Relaxed point defects in SrHfO3 (Pnma)

Each is one defect in a periodic cell, named by the atoms that it adds and removes. Nearby atoms may have rearranged, and its site needn't be the most stable one. Unless it was free, the lattice is the bulk crystal's, which may come from another functional.

One interstitial Si atom (Hf16O48SiSr16), relaxed in r2SCAN with the lattice free:
81
Lattice="0.0166 0.0204 11.5958 5.7752 -8.2095 -5.8037 0.0797 16.4555 0.0284" pbc="T T T"
O 5.725 6.183 -5.52
O 4.584 0.228 -4.145
O 4.581 8.426 -4.102
O 3.169 6.158 -3.053
Sr 5.682 -1.989 -2.922
Sr 5.828 6.108 -2.895
O 2.774 10.277 -2.601
Sr 5.274 -6.244 -2.456
O 4.621 4.061 -1.664
O 4.492 -4.013 -1.567
O 4.213 -0.103 -1.301
O 1.677 4.336 -1.284
O 1.673 12.66 -1.253
O 4.173 8.267 -1.176
Sr 3.472 2.109 -0.419
O 0.333 10.26 -0.148
Sr 2.917 -2.004 -0.041
Hf 0.044 8.174 0.021
Hf 0.071 12.318 0.028
Hf 0.156 3.911 0.14
Sr 2.909 6.143 0.075
Sr 2.906 10.242 0.113
O 5.598 6.171 0.244
O 5.598 -2.028 0.318
O 1.749 0.305 1.132
O 4.18 -4.397 1.297
O 4.276 3.839 1.298
O 1.722 8.177 1.265
Si 1.48 2.042 1.459
O 4.57 0.363 1.655
O 1.359 4.727 1.674
O 4.641 8.527 1.708
O 1.305 12.267 1.704
O 3.031 -2.006 2.578
O 3.378 6.189 2.741
Hf 2.931 -4.111 2.921
Hf 2.948 -0.032 2.931
Hf 2.94 4.215 2.855
Hf 2.987 8.194 2.946
Sr 0.162 10.257 2.869
O 2.398 2.083 2.99
O 2.787 10.276 3.159
O 1.22 -0.283 4.103
O 4.51 -3.969 4.19
O 4.584 4.022 4.166
O 1.305 7.897 4.154
O 4.126 0.163 4.544
O 1.705 4.396 4.579
O 1.726 12.688 4.565
O 4.103 8.068 4.661
O 5.535 -6.211 5.185
O 0.282 10.27 5.543
O 0.245 2.063 5.727
Sr 3.069 -2.128 5.831
Sr 2.869 2.092 5.796
Hf 0.049 4.161 5.823
Hf 0.102 8.189 5.833
Hf 5.778 8.294 5.782
Sr 3.039 10.282 5.788
Hf 0.131 12.357 5.823
O 5.577 -2.03 5.866
Sr 3 6.165 5.863
Hf 0.103 16.402 5.866
O 1.725 -0.055 6.975
O 4.18 3.902 7.022
O 1.761 8.264 7.033
O 4.178 -4.347 7.106
O 1.288 4.179 7.475
O 1.337 12.302 7.476
O 3.083 -2.054 8.443
Sr 0.038 2.167 8.606
Hf 2.892 -0.009 8.666
Hf 2.949 4.139 8.686
Hf 2.927 8.201 8.73
Hf 2.969 12.372 8.728
Sr 0.102 14.332 8.733
O 2.744 2.055 8.767
Sr 0.044 6.037 8.829
Sr 0.124 10.311 8.763
O 1.275 -0.298 9.949
O 1.266 7.962 9.922
